Relaxed point defects in BaTe2F10 (C2/c)

Each is one defect in a periodic cell, named by the atoms that it adds and removes. Nearby atoms may have rearranged, and its site needn't be the most stable one. Unless it was free, the lattice is the bulk crystal's, which may come from another functional.

One F vacancy (Ba6F59Te12, charge +1), loosely relaxed in r2SCAN+rVV10:
77
Lattice="-3.7163 0 9.2751 -8.5558 -7.2239 -0.0445 8.5558 -7.2239 0.0445" pbc="T T T"
F -3.043 -9.131 0.325
F -3.049 -4.396 0.323
F 5.502 -6.741 0.368
F 0.825 -10.859 0.519
F 0.82 -1.206 0.526
Te -6.061 -9.389 0.592
Te 2.495 -6.99 0.647
F 0.822 -6.044 0.558
Te 2.482 -11.83 0.662
F -1.784 -11.74 1.183
F -1.777 -6.932 1.196
F -1.812 -2.159 1.199
F -7.318 -5.888 1.413
F 1.269 -3.475 1.411
F 1.303 -8.315 1.462
Ba -0.996 -14.279 2.248
Ba -0.977 -9.432 2.281
F -6.055 -8.466 2.309
F 4.171 -8.482 2.349
F -4.438 -10.889 2.358
F 2.433 -10.928 2.406
F -4.467 -6.089 2.379
F 2.527 -6.067 2.362
Ba -0.931 -4.648 2.362
F -3.19 -8.29 3.226
F -3.179 -3.489 3.234
F 5.43 -5.866 3.313
F -0.137 -2.083 3.435
F -0.135 -6.978 3.478
F -0.271 -11.781 3.609
Te -4.376 -11.805 4.068
F -2.733 -10.803 4.145
Te 4.179 -9.388 4.073
Te -4.41 -7.044 4.071
F -2.72 -1.206 4.14
F -7.56 -6.471 4.245
F -2.79 -6.02 4.187
F 1.102 -4.297 4.333
F 1.082 -9.281 4.379
F -4.896 -10.112 5.019
F 3.656 -7.684 5.017
F -5.002 -5.325 5.032
Te -7.532 -4.69 5.059
F -1.055 -8.431 5.201
F -1.068 -3.524 5.185
Te 0.618 -7.492 5.293
Te 0.604 -2.583 5.263
F -3.509 -12.351 5.843
F -3.65 -2.699 5.85
F -0.493 -11.086 5.946
F -9.155 -8.41 5.936
F -3.628 -7.558 5.86
F -0.54 -6.132 6.05
F -7.792 -5.823 6.559
F -6.296 -8.34 6.936
F -6.324 -3.536 6.897
Ba -2.77 -9.842 6.993
F 0.609 -8.386 7.02
F 2.257 -5.964 6.976
Ba -2.785 -5.007 6.99
F 0.614 -3.48 6.99
Ba -2.878 -0.235 7.031
F -5.05 -10.964 7.835
F 3.435 -8.542 7.943
F -5.033 -6.125 7.858
F -1.939 -12.367 8.112
F -1.986 -7.517 8.109
F -1.975 -2.678 8.092
F -4.605 -13.224 8.748
F -4.596 -8.403 8.745
Te -6.251 -7.428 8.653
Te 2.284 -5.032 8.686
F -4.622 -3.599 8.725
Te -6.294 -2.668 8.691
F -9.281 -7.676 8.922
F -0.706 -10.135 8.977
F -0.735 -5.278 8.964

One F vacancy (Ba6F59Te12, charge -1), loosely relaxed in r2SCAN+rVV10:
77
Lattice="-3.7163 0 9.2751 -8.5558 -7.2239 -0.0445 8.5558 -7.2239 0.0445" pbc="T T T"
F -3.077 -9.203 0.325
F 5.485 -6.717 0.356
F -3.039 -4.297 0.362
F 0.828 -10.841 0.537
F 0.822 -6.023 0.538
F 0.849 -1.26 0.536
Te 2.516 -11.769 0.598
Te -6.039 -9.449 0.568
Te 2.483 -6.987 0.618
F -1.805 -11.717 1.176
F -1.778 -6.935 1.237
F -1.808 -2.062 1.206
F -7.206 -5.9 1.343
F 1.273 -8.294 1.415
F 1.302 -3.517 1.448
Ba -0.879 -14.221 2.326
F -4.445 -10.929 2.329
F 2.55 -10.854 2.309
F -5.975 -8.515 2.263
F 2.53 -6.082 2.34
F -4.418 -6.037 2.288
Ba -0.993 -4.61 2.303
Ba -0.944 -9.473 2.395
F 4.094 -8.462 2.38
F -3.251 -8.315 3.235
F -3.213 -3.474 3.245
F 5.403 -5.887 3.294
F -0.25 -11.814 3.402
F -0.116 -6.86 3.438
F -0.179 -2.172 3.395
Te -4.426 -6.94 4.015
Te -4.399 -11.832 4.05
F -2.763 -10.83 4.141
Te 4.138 -9.385 4.096
F -2.704 -6.066 4.081
F -2.75 -1.201 4.122
F -7.494 -7.057 4.187
F 1.179 -9.042 4.259
F 1.14 -4.329 4.308
F -4.941 -10.136 4.992
F 3.658 -7.66 5.038
F -4.794 -5.221 4.954
F -1.009 -8.346 5.142
Te 0.652 -7.382 5.241
F -1.027 -3.579 5.174
Te 0.634 -2.595 5.207
Te -8.311 -5.344 5.353
F -3.593 -12.344 5.844
F -3.657 -7.494 5.824
F -3.624 -2.66 5.858
F -9.148 -8.523 5.977
F -0.628 -10.84 6.108
F -0.581 -6.1 6.084
Ba -2.802 -9.792 6.947
F -6.312 -8.327 6.945
F 0.702 -8.323 6.944
F 0.703 -3.492 6.941
F 2.29 -5.933 6.977
Ba -2.853 -4.994 6.956
F -6.157 -3.523 6.967
Ba -2.761 -0.17 6.983
F -7.89 -5.98 7.318
F -5.036 -10.947 7.845
F 3.555 -8.514 7.947
F -5.063 -6.13 7.903
F -2.016 -12.298 8.088
F -2.004 -7.482 8.077
F -1.984 -2.718 8.069
Te -6.292 -7.443 8.679
Te 2.291 -5.011 8.696
Te -6.238 -2.614 8.65
F -4.604 -13.207 8.765
F -4.622 -8.415 8.766
F -4.562 -3.567 8.832
F -9.267 -7.747 8.906
F -0.745 -10.03 8.956
F -0.738 -5.263 8.964

One F vacancy (Ba6F59Te12, atomic moments summing to 0.7 μB), relaxed in r2SCAN+rVV10:
77
Lattice="-3.7163 0 9.2751 -8.5558 -7.2239 -0.0445 8.5558 -7.2239 0.0445" pbc="T T T"
F -3.013 -9.192 0.321
F -3.027 -4.38 0.33
F 5.514 -6.715 0.359
F 0.847 -10.877 0.51
F 0.852 -6.028 0.524
F 0.863 -1.253 0.505
Te 2.524 -11.819 0.608
Te -6.016 -9.442 0.56
Te 2.518 -6.981 0.614
F -1.766 -11.726 1.171
F -1.727 -6.956 1.213
F -1.811 -2.13 1.191
F 1.313 -8.305 1.403
F -7.227 -5.918 1.37
F 1.316 -3.507 1.415
Ba -0.919 -14.279 2.227
F -4.402 -10.92 2.35
F 2.534 -10.894 2.319
Ba -0.91 -9.456 2.339
F -5.99 -8.503 2.258
F -4.391 -6.08 2.294
F 2.553 -6.074 2.335
Ba -0.944 -4.622 2.311
F 4.136 -8.471 2.364
F -3.181 -8.326 3.205
F -3.187 -3.493 3.236
F 5.475 -5.885 3.301
F -0.227 -11.836 3.445
F -0.095 -6.899 3.432
F -0.14 -2.128 3.386
Te -4.369 -6.996 4.011
Te -4.337 -11.834 4.06
F -2.703 -10.822 4.143
Te 4.168 -9.394 4.076
F -2.689 -6.062 4.093
F -2.723 -1.217 4.122
F -7.504 -6.887 4.241
F 1.166 -9.119 4.272
F 1.136 -4.284 4.319
F -4.87 -10.153 5.022
F 3.676 -7.68 5.029
F -4.835 -5.29 4.959
F -1 -8.376 5.143
Te 0.668 -7.424 5.238
Te -7.955 -5.118 5.246
F -1.035 -3.518 5.176
Te 0.63 -2.56 5.219
F -3.475 -12.378 5.828
F -3.603 -7.525 5.817
F -9.151 -8.414 5.917
F -3.629 -2.687 5.853
F -0.539 -6.108 6.05
F -0.521 -10.885 6.075
F 0.701 -8.357 6.947
F -6.259 -8.345 6.94
Ba -2.797 -5.012 6.944
F -6.227 -3.564 6.934
Ba -2.76 -9.807 6.966
F 2.307 -5.935 6.974
F 0.677 -3.449 6.952
Ba -2.842 -0.242 7.03
F -7.815 -5.943 7.066
F -5.003 -10.966 7.829
F 3.486 -8.541 7.938
F -5.01 -6.149 7.879
F -1.955 -12.359 8.074
F -1.959 -7.493 8.07
F -1.953 -2.719 8.064
Te -6.224 -7.462 8.672
Te 2.313 -5.011 8.686
Te -6.268 -2.671 8.65
F -4.582 -13.222 8.756
F -4.562 -8.431 8.752
F -4.579 -3.594 8.771
F -0.707 -10.1 8.945
F -9.244 -7.737 8.889
F -0.703 -5.262 8.953

One F vacancy (Ba6F59Te12, charge -2, atomic moments summing to 0.7 μB), loosely relaxed in r2SCAN+rVV10:
77
Lattice="-3.7163 0 9.2751 -8.5558 -7.2239 -0.0445 8.5558 -7.2239 0.0445" pbc="T T T"
Te 2.489 -12.054 0.219
F 0.511 -10.31 0.294
F 5.569 -6.689 0.342
F -2.935 -4.38 0.343
F -3.081 -9.118 0.373
F 0.834 -1.38 0.449
Te 2.495 -2.322 0.542
F 0.875 -6.062 0.607
Te 2.584 -6.956 0.668
F -1.749 -11.73 1.195
F -1.808 -6.889 1.236
F -7.335 -6.149 1.156
F -1.734 -2.153 1.231
F 1.273 -3.58 1.44
F 1.475 -8.232 1.616
F 4.207 -8.738 2.049
F -5.965 -8.559 2.166
Ba -0.912 -14.274 2.274
Ba -0.792 -9.441 2.256
F -4.466 -10.94 2.376
F 2.641 -6.046 2.387
Ba -1.013 -4.596 2.35
F -4.371 -6.183 2.454
F 5.402 -5.905 3.221
F 0.019 -11.781 3.309
F -3.031 -8.349 3.288
F -3.237 -3.484 3.301
F -0.049 -2.135 3.426
F -0.14 -6.839 3.472
F -5.714 -3.651 3.48
Te 4.078 -9.357 3.945
Te -4.318 -11.852 4.097
F -2.666 -10.883 4.079
Te -4.35 -7.158 4.101
F -2.693 -1.178 4.065
F -7.324 -6.806 4.178
F 1.169 -9.017 4.341
F -2.74 -6.081 4.269
F 1.177 -4.35 4.372
F -0.936 -13.249 5.014
F -4.829 -10.101 4.968
Te -7.817 -5.059 5.092
F -1.016 -3.589 5.129
F 3.709 -7.307 5.15
F -4.953 -5.579 5.179
F -0.964 -8.3 5.258
Te 0.69 -7.33 5.287
Te 0.646 -2.625 5.265
F -3.779 -2.813 5.75
F -0.52 -10.956 5.828
F -3.444 -12.253 5.925
F -3.579 -7.662 5.926
F -9.149 -8.535 5.953
F -0.545 -6.047 6.156
F -7.869 -5.961 6.825
Ba -2.89 -5.06 6.942
Ba -2.882 -0.238 6.874
F -6.421 -8.297 6.988
F 0.797 -8.254 6.991
F 2.189 -5.838 6.985
F -6.343 -3.549 6.961
F 0.599 -3.498 7.002
Ba -2.656 -9.881 7.12
F -5.163 -10.849 7.72
F 3.463 -8.509 7.928
F -5.146 -6.059 7.91
F -2.005 -2.816 7.993
F -1.94 -7.499 8.157
F -0.354 -10.265 8.517
F -4.576 -13.093 8.64
F -4.678 -8.304 8.734
Te -6.343 -7.385 8.712
Te 2.307 -4.94 8.701
F -4.575 -3.555 8.7
Te -6.295 -2.648 8.678
F -9.255 -7.902 8.773
F -0.72 -5.208 9.01

I in place of one Te atom (Ba6F60ITe11, charge +1), loosely relaxed in r2SCAN+rVV10:
78
Lattice="-3.7163 0 9.2751 -8.5558 -7.2239 -0.0445 8.5558 -7.2239 0.0445" pbc="T T T"
F -3.005 -4.456 0.269
F -3.012 -9.144 0.36
F 5.514 -6.752 0.38
F 0.849 -10.867 0.49
F 0.84 -1.204 0.509
Te 2.495 -11.858 0.615
Te -6.045 -9.39 0.571
Te 2.527 -6.988 0.644
F 0.85 -6.05 0.562
F -1.775 -2.212 1.14
F -1.736 -11.755 1.199
F -1.733 -6.936 1.213
F -7.319 -5.888 1.412
F 1.291 -3.473 1.402
F 1.345 -8.318 1.468
F -4.355 -10.864 2.325
F 2.539 -10.906 2.314
Ba -0.94 -9.402 2.278
F -6.028 -8.467 2.288
F 4.204 -8.465 2.339
Ba 7.54 -7.118 2.255
F -4.418 -6.105 2.334
F 2.566 -6.055 2.351
Ba -0.902 -4.647 2.366
F -3.162 -3.484 3.192
F -3.129 -8.26 3.259
F 5.44 -5.888 3.294
F 0.007 -11.679 3.476
F -0.11 -6.986 3.48
F -0.094 -2.086 3.452
Te -4.338 -11.795 4.033
Te 4.186 -9.402 4.045
Te -4.396 -7.019 4.045
F -2.656 -10.844 4.134
F -2.702 -1.226 4.139
F -2.806 -5.957 4.2
F -7.386 -6.616 4.255
F 1.148 -4.323 4.331
F 1.135 -9.279 4.395
F -4.828 -10.081 4.977
F 3.672 -7.702 5.003
F -5.094 -5.308 4.954
F -0.911 -13.076 5.159
F -1.023 -8.451 5.203
I -7.826 -4.968 5.162
F -1.026 -3.559 5.171
Te 0.654 -7.511 5.295
Te 0.645 -2.621 5.275
F -3.561 -12.33 5.839
F -3.644 -2.735 5.816
F -3.637 -7.511 5.86
F -9.102 -8.473 5.987
F -0.385 -10.925 6.057
F -0.528 -6.157 6.051
F -7.74 -5.912 6.783
F -6.319 -3.612 6.843
Ba -2.809 -9.811 6.996
F -6.272 -8.37 6.974
F 0.646 -8.394 7.028
F 2.26 -5.963 6.999
Ba -2.759 -5.017 6.978
F 0.642 -3.527 6.994
Ba -2.868 -0.238 6.97
F -5.043 -10.966 7.849
F 3.448 -8.579 7.886
F -5.006 -6.162 7.864
F -1.949 -12.37 8.051
F -1.968 -7.523 8.111
F -1.964 -2.68 8.077
Te -6.268 -2.729 8.619
F -4.593 -13.243 8.749
Te -6.22 -7.446 8.685
Te 2.303 -5.038 8.708
F -4.586 -3.637 8.655
F -4.564 -8.425 8.777
F -0.676 -10.181 8.921
F -9.259 -7.675 8.907
F -0.714 -5.275 8.958

I in place of one Te atom (Ba6F60ITe11, charge -1), loosely relaxed in r2SCAN+rVV10:
78
Lattice="-3.7163 0 9.2751 -8.5558 -7.2239 -0.0445 8.5558 -7.2239 0.0445" pbc="T T T"
F 5.59 -6.788 0.301
F -2.973 -4.334 0.349
F 0.846 -10.873 0.419
F -3 -9.172 0.353
F 0.85 -6.012 0.487
F 0.828 -1.211 0.542
Te 2.503 -11.853 0.58
Te -6.058 -9.344 0.583
Te 2.504 -6.977 0.656
F -1.718 -11.739 1.183
F -1.7 -6.949 1.261
F -7.307 -5.897 1.318
F -1.774 -2.115 1.273
F 1.26 -8.298 1.375
F 1.322 -3.468 1.447
F 2.448 -10.945 2.296
F -4.495 -10.798 2.322
F -6.029 -8.437 2.304
F -4.404 -6.113 2.326
Ba -0.939 -4.582 2.341
Ba -1.014 -14.221 2.404
Ba -0.902 -9.477 2.367
F 3.922 -8.622 2.352
F 2.41 -6.066 2.374
F 5.105 -5.878 2.925
F -3.342 -3.682 3.149
F -3.168 -8.364 3.241
F -0.1 -6.876 3.435
F -0.083 -11.769 3.545
F -0.077 -2.083 3.493
F -2.821 -1.455 3.946
Te -4.41 -11.809 3.98
F -2.686 -10.973 4.034
Te 4.068 -9.563 4.055
Te -4.338 -7.006 4.054
F -2.638 -6.106 4.088
F 1.161 -9.08 4.236
F 1.145 -4.33 4.342
F -7.254 -6.759 4.362
F -1.76 -13.77 4.712
F -4.816 -10.053 4.914
F 3.639 -7.818 4.987
F -4.737 -5.291 5.008
F -0.991 -8.346 5.152
Te 0.681 -7.399 5.231
F -0.995 -3.51 5.218
Te 0.702 -2.599 5.287
I -8.017 -5.132 5.389
F -3.7 -12.266 5.84
F -3.625 -2.766 5.812
F -3.55 -7.521 5.868
F -0.392 -10.715 6.146
F -8.973 -8.495 6.124
F -0.522 -6.09 6.061
Ba -2.79 -0.19 6.8
F 0.741 -8.318 6.942
Ba -2.763 -9.838 6.954
F -6.191 -8.335 6.973
F 2.295 -5.93 6.956
Ba -2.754 -4.985 6.991
F -6.091 -3.455 6.971
F 0.721 -3.54 6.995
F -7.5 -5.769 7.245
F -5.065 -10.902 7.823
F -1.897 -12.342 7.997
F 3.59 -8.507 8.002
F -4.905 -6.168 7.958
F -1.901 -7.523 8.101
F -1.958 -2.665 8.076
F -4.53 -13.163 8.686
Te -6.175 -7.45 8.709
Te 2.346 -5.039 8.687
Te -6.187 -2.611 8.691
F -4.528 -8.45 8.811
F -9.269 -7.627 8.939
F -4.514 -3.564 8.852
F -0.673 -10.125 8.97
F -0.673 -5.275 8.985

I in place of one Te atom (Ba6F60ITe11, charge -3), loosely relaxed in r2SCAN+rVV10:
78
Lattice="-3.7163 0 9.2751 -8.5558 -7.2239 -0.0445 8.5558 -7.2239 0.0445" pbc="T T T"
F 0.967 -10.894 0.408
F -3.127 -9.237 0.537
F 0.83 -6.064 0.517
F 0.947 -1.289 0.522
Te -5.977 -9.515 0.585
Te 2.662 -11.794 0.661
F -3.061 -3.861 0.716
Te 2.545 -6.933 0.759
F -1.939 -11.75 0.975
F -1.959 -6.81 1.038
F -7.087 -5.997 1.24
F -1.706 -1.736 1.195
F 1.34 -8.351 1.321
F 1.294 -3.544 1.463
Ba -0.984 -9.441 2.147
F -5.887 -8.494 2.234
Ba -1 -4.578 2.315
F 2.521 -10.872 2.389
F 4 -8.634 2.44
F 4.962 -5.886 2.441
Ba -0.863 -13.955 2.474
F 2.246 -6.156 2.519
F -4.475 -6.13 2.473
F -4.664 -10.93 2.561
F -0.151 -11.604 2.788
F -3.147 -8.375 3.342
F -0.257 -6.912 3.344
F -3.302 -3.706 3.334
F -0.113 -2.092 3.359
F -2.563 -11.037 3.971
Te -4.144 -12.085 4.073
F 1.223 -8.995 4.135
F -2.781 -1.465 4.084
Te 4.086 -9.56 4.158
Te -4.382 -7.081 4.161
F -2.695 -6.119 4.183
F -7.289 -7.057 4.276
F 1.135 -4.347 4.27
F -2.543 -13.467 4.501
F -4.74 -10.312 4.989
F 3.654 -7.805 5.06
Te 0.703 -7.35 5.104
F -4.803 -5.37 5.098
F -0.96 -3.522 5.143
Te 0.733 -2.558 5.131
F -0.91 -8.384 5.179
I -8.027 -5.385 5.482
F -9.048 -8.464 5.874
F -3.634 -2.794 5.917
F -3.492 -7.553 5.957
F -0.504 -6.09 6.065
F -3.554 -12.156 6.176
F -0.37 -10.933 6.322
F -6.107 -8.188 6.536
F 2.405 -5.811 6.689
F 0.962 -8.272 6.785
F 0.745 -3.373 6.918
Ba -2.699 -0.127 6.922
Ba -2.693 -9.86 7.024
Ba -2.794 -5.063 7.012
F -6.175 -3.508 7.144
F -5.114 -10.807 7.856
F 3.698 -8.505 7.902
F -5.084 -6.103 7.895
F -1.694 -12.419 8.122
F -1.934 -2.82 8.079
F -1.732 -7.472 8.156
Te -6.316 -7.485 8.511
Te 2.269 -5.023 8.492
F -4.589 -13.142 8.593
F -4.53 -8.422 8.727
F -7.53 -5.858 8.689
Te -6.194 -2.417 8.733
F -9.183 -7.908 8.777
F -0.582 -10.041 8.976
F -4.588 -3.496 8.974
F -0.728 -5.183 9.11
F 1.764 -6.834 9.208

I in place of one Te atom (Ba6F60ITe11, charge -2, atomic moments summing to 0.8 μB), loosely relaxed in r2SCAN+rVV10:
78
Lattice="-3.7163 0 9.2751 -8.5558 -7.2239 -0.0445 8.5558 -7.2239 0.0445" pbc="T T T"
F 5.531 -6.811 0.197
F 0.895 -10.885 0.394
F -3.069 -9.448 0.45
F 0.819 -6.07 0.493
Te 2.586 -11.813 0.562
Te -6.022 -9.477 0.623
F -3.093 -4.022 0.598
F 0.878 -1.301 0.593
Te 2.495 -7.013 0.654
F -1.964 -6.811 1.041
F -1.799 -11.841 1.108
F -7.197 -5.95 1.181
F 1.262 -8.351 1.335
F -1.736 -1.922 1.28
F 1.291 -3.556 1.497
Ba -1.03 -9.47 2.164
F 2.508 -10.918 2.287
F -5.961 -8.524 2.325
Ba -1.022 -4.59 2.307
F -4.589 -10.941 2.402
F 3.975 -8.594 2.388
F -4.468 -6.085 2.385
F 2.394 -6.148 2.396
Ba -0.875 -14.082 2.488
F 5.167 -5.951 3.076
F -0.269 -11.653 3.196
F -3.205 -8.363 3.246
F -0.207 -6.902 3.325
F -3.292 -3.619 3.289
F -0.108 -2.072 3.481
F -7.065 -6.498 4.044
Te -4.433 -11.903 4.078
F -2.768 -10.966 4.092
Te 4.068 -9.5 4.117
Te -4.376 -7.025 4.08
F -2.678 -6.105 4.09
F -2.828 -1.357 4.065
F 1.184 -9.012 4.158
F 1.116 -4.385 4.294
F -1.499 -13.741 4.884
F -4.904 -10.159 4.995
F 3.613 -7.76 5.035
F -0.982 -8.364 5.115
Te 0.654 -7.363 5.126
F -4.744 -5.309 5.067
F -0.989 -3.542 5.196
Te 0.717 -2.636 5.24
I -7.727 -4.95 5.276
F -3.638 -12.332 5.9
F -3.513 -7.539 5.872
F -3.656 -2.751 5.876
F -0.576 -6.095 6.027
F -8.935 -8.575 6.148
F -0.291 -10.731 6.204
F -6.195 -8.041 6.539
F 0.823 -8.274 6.829
F 2.307 -5.897 6.838
Ba -2.719 -9.863 6.94
Ba -2.671 -0.194 6.883
Ba -2.81 -5.031 7.014
F 0.769 -3.557 6.956
F -6.182 -3.488 7.121
F -5.051 -10.91 7.809
F -5.067 -6.144 7.9
F -1.809 -12.323 7.98
F 3.671 -8.527 7.973
F -1.876 -7.518 8.077
F -1.959 -2.773 8.109
F -7.54 -5.907 8.202
Te -6.321 -7.5 8.491
F -4.564 -13.199 8.61
Te 2.317 -5.048 8.612
F -4.547 -8.46 8.661
Te -6.206 -2.467 8.765
F -0.657 -10.043 8.942
F -9.245 -7.807 8.924
F -4.596 -3.547 8.95
F -0.717 -5.276 9.023

I in place of one Te atom (Ba6F60ITe11, atomic moments summing to 0.9 μB), loosely relaxed in r2SCAN+rVV10:
78
Lattice="-3.7163 0 9.2751 -8.5558 -7.2239 -0.0445 8.5558 -7.2239 0.0445" pbc="T T T"
F -3.002 -9.168 0.35
F 5.572 -6.781 0.348
F -3.009 -4.391 0.297
F 0.841 -10.865 0.453
F 0.849 -6.017 0.504
F 0.819 -1.21 0.54
Te 2.497 -11.842 0.6
Te -6.059 -9.357 0.592
Te 2.513 -6.973 0.645
F -1.729 -11.755 1.198
F -1.726 -6.94 1.229
F -1.797 -2.155 1.224
F 1.288 -8.298 1.395
F -7.31 -5.89 1.36
F 1.311 -3.466 1.448
Ba -1.01 -14.282 2.308
F 2.494 -10.91 2.304
F -4.441 -10.836 2.32
Ba -0.92 -9.435 2.325
F -6.043 -8.441 2.31
F -4.393 -6.083 2.323
Ba -0.93 -4.606 2.334
F 4.041 -8.531 2.369
F 2.471 -6.056 2.361
F 5.247 -5.909 3.136
F -3.159 -8.326 3.232
F -3.24 -3.554 3.192
F -0.11 -6.911 3.437
F -0.016 -11.739 3.481
F -0.101 -2.081 3.491
Te -4.39 -11.791 4.012
Te -4.34 -6.989 4.043
F -2.674 -10.919 4.066
Te 4.13 -9.463 4.074
F -2.663 -6.055 4.11
F -2.759 -1.293 4.056
F 1.161 -9.13 4.265
F -7.291 -6.724 4.336
F 1.141 -4.343 4.33
F -1.318 -13.536 4.903
F -4.808 -10.055 4.956
F 3.661 -7.742 5.022
F -4.813 -5.272 4.98
F -0.999 -8.391 5.152
Te 0.668 -7.434 5.239
F -1.009 -3.552 5.2
I -7.976 -5.095 5.258
Te 0.678 -2.633 5.287
F -3.625 -12.306 5.828
F -3.608 -2.722 5.832
F -3.567 -7.498 5.858
F -0.463 -10.827 6.065
F -9.027 -8.536 6.11
F -0.536 -6.128 6.063
F 0.717 -8.373 6.943
F -6.203 -3.548 6.93
Ba -2.81 -0.206 6.899
Ba -2.796 -9.809 6.978
F -6.222 -8.361 6.969
F 2.29 -5.954 6.98
F -7.73 -5.897 7.045
Ba -2.762 -4.995 6.985
F 0.704 -3.571 6.99
F -5.058 -10.931 7.834
F 3.535 -8.551 7.947
F -4.98 -6.159 7.898
F -1.921 -12.341 8.02
F -1.922 -7.515 8.098
F -1.968 -2.672 8.096
F -4.547 -13.197 8.716
Te -6.203 -7.457 8.693
Te 2.332 -5.047 8.698
Te -6.231 -2.663 8.655
F -4.543 -8.429 8.794
F -4.553 -3.6 8.782
F -0.679 -10.138 8.949
F -9.285 -7.638 8.938
F -0.684 -5.267 8.976

I in place of one Te atom (Ba6F60ITe11, charge +1), relaxed in HSE06:
78
Lattice="-3.7163 0 9.2751 -8.5558 -7.2239 -0.0445 8.5558 -7.2239 0.0445" pbc="T T T"
F -3.024 -4.428 0.246
F -3.031 -9.128 0.335
F 5.505 -6.736 0.356
F 0.859 -10.864 0.507
F 0.854 -1.209 0.519
Te 2.487 -11.855 0.639
Te -6.043 -9.391 0.58
F 0.86 -6.039 0.57
Te 2.519 -6.984 0.653
F -1.783 -2.197 1.119
F -1.747 -11.749 1.173
F -1.745 -6.922 1.187
F -7.324 -5.879 1.429
F 1.295 -3.462 1.417
F 1.333 -8.299 1.477
Ba 7.53 -7.132 2.232
F -4.358 -10.871 2.322
F 2.539 -10.905 2.326
Ba -0.946 -9.402 2.273
F -6.011 -8.471 2.286
F 4.192 -8.461 2.335
F -4.422 -6.108 2.326
F 2.577 -6.057 2.351
Ba -0.9 -4.645 2.363
F -3.115 -8.25 3.249
F -3.159 -3.47 3.174
F 5.458 -5.877 3.29
F 0.013 -11.677 3.524
F -0.108 -6.97 3.501
F -0.079 -2.078 3.473
Te -4.324 -11.794 4.019
Te 4.19 -9.401 4.029
Te -4.387 -7.019 4.029
F -2.662 -10.84 4.127
F -2.71 -1.229 4.122
F -2.808 -5.957 4.186
F -7.378 -6.6 4.29
F 1.139 -9.25 4.401
F 1.161 -4.311 4.358
F -4.842 -10.104 4.946
F -5.077 -5.337 4.937
F 3.672 -7.72 4.982
F -0.882 -13.08 5.188
F -1.015 -8.459 5.207
I -7.812 -4.967 5.184
F -1.011 -3.558 5.179
Te 0.642 -7.509 5.3
Te 0.647 -2.624 5.285
F -3.568 -12.337 5.817
F -3.64 -7.521 5.834
F -3.654 -2.746 5.787
F -9.102 -8.485 5.995
F -0.388 -10.95 6.078
F -0.545 -6.175 6.058
F -7.728 -5.909 6.795
F -6.333 -3.607 6.857
Ba -2.823 -9.807 6.998
F -6.277 -8.363 6.965
F 0.648 -8.389 7.024
F 2.236 -5.958 6.993
Ba -2.756 -5.013 6.978
F 0.654 -3.528 6.993
Ba -2.871 -0.242 6.975
F -5.047 -10.978 7.83
F 3.448 -8.584 7.872
F -4.997 -6.179 7.859
F -1.93 -12.376 8.083
F -1.967 -7.537 8.138
F -1.956 -2.69 8.098
F -4.606 -3.632 8.644
Te -6.273 -2.714 8.612
F -4.608 -13.241 8.729
Te -6.219 -7.45 8.673
Te 2.301 -5.039 8.693
F -4.582 -8.436 8.77
F -9.252 -7.694 8.924
F -0.669 -10.193 8.96
F -0.705 -5.295 8.975

I in place of one Te atom (Ba6F60ITe11, atomic moments summing to 0.9 μB), loosely relaxed in HSE06:
78
Lattice="-3.7163 0 9.2751 -8.5558 -7.2239 -0.0445 8.5558 -7.2239 0.0445" pbc="T T T"
F -3.011 -9.149 0.327
F 5.563 -6.761 0.334
F -3.027 -4.371 0.269
F 0.857 -10.862 0.469
F 0.86 -6.013 0.513
Te 2.497 -11.838 0.614
Te -6.056 -9.36 0.604
F 0.834 -1.211 0.552
Te 2.508 -6.976 0.655
F -1.735 -11.746 1.18
F -1.737 -6.925 1.2
F -1.804 -2.145 1.198
F 1.281 -8.286 1.404
F -7.309 -5.879 1.369
F 1.313 -3.455 1.459
Ba -1.012 -14.284 2.322
F 2.507 -10.908 2.309
F -4.444 -10.839 2.314
Ba -0.922 -9.433 2.317
F -6.026 -8.44 2.308
F -4.395 -6.087 2.318
Ba -0.929 -4.604 2.331
F 4.034 -8.528 2.366
F 2.481 -6.062 2.362
F 5.252 -5.897 3.132
F -3.147 -8.309 3.225
F -3.234 -3.535 3.179
F 0.007 -11.729 3.512
F -0.103 -6.903 3.463
F -0.086 -2.076 3.517
Te -4.391 -11.79 3.996
Te -4.336 -6.988 4.03
F -2.687 -10.918 4.057
Te 4.133 -9.459 4.061
F -2.677 -6.045 4.102
F -2.769 -1.289 4.051
F 1.167 -9.119 4.291
F -7.274 -6.702 4.354
F 1.154 -4.328 4.357
F -1.302 -13.541 4.92
F -4.822 -10.069 4.929
F 3.655 -7.757 5.003
F -4.826 -5.289 4.958
F -0.987 -8.403 5.164
F -0.995 -3.555 5.211
Te 0.663 -7.437 5.253
I -7.986 -5.114 5.267
Te 0.675 -2.633 5.303
F -3.64 -12.31 5.803
F -3.577 -7.509 5.832
F -3.619 -2.729 5.81
F -0.455 -10.857 6.076
F -9.03 -8.548 6.121
F -0.547 -6.145 6.071
F 0.719 -8.37 6.949
F -6.217 -3.55 6.926
Ba -2.806 -0.201 6.894
Ba -2.802 -9.808 6.977
F -6.23 -8.358 6.962
F 2.273 -5.953 6.984
F -7.717 -5.901 7.027
Ba -2.766 -4.991 6.985
F 0.711 -3.573 6.993
F -5.056 -10.947 7.825
F 3.536 -8.559 7.936
F -4.976 -6.169 7.887
F -1.909 -12.343 8.046
F -1.921 -7.528 8.122
F -1.959 -2.681 8.12
Te -6.231 -2.66 8.643
F -4.562 -13.198 8.709
Te -6.201 -7.457 8.677
Te 2.328 -5.045 8.692
F -4.558 -8.434 8.779
F -4.57 -3.6 8.767
F -0.667 -10.151 8.973
F -9.277 -7.656 8.954
F -0.679 -5.288 8.993
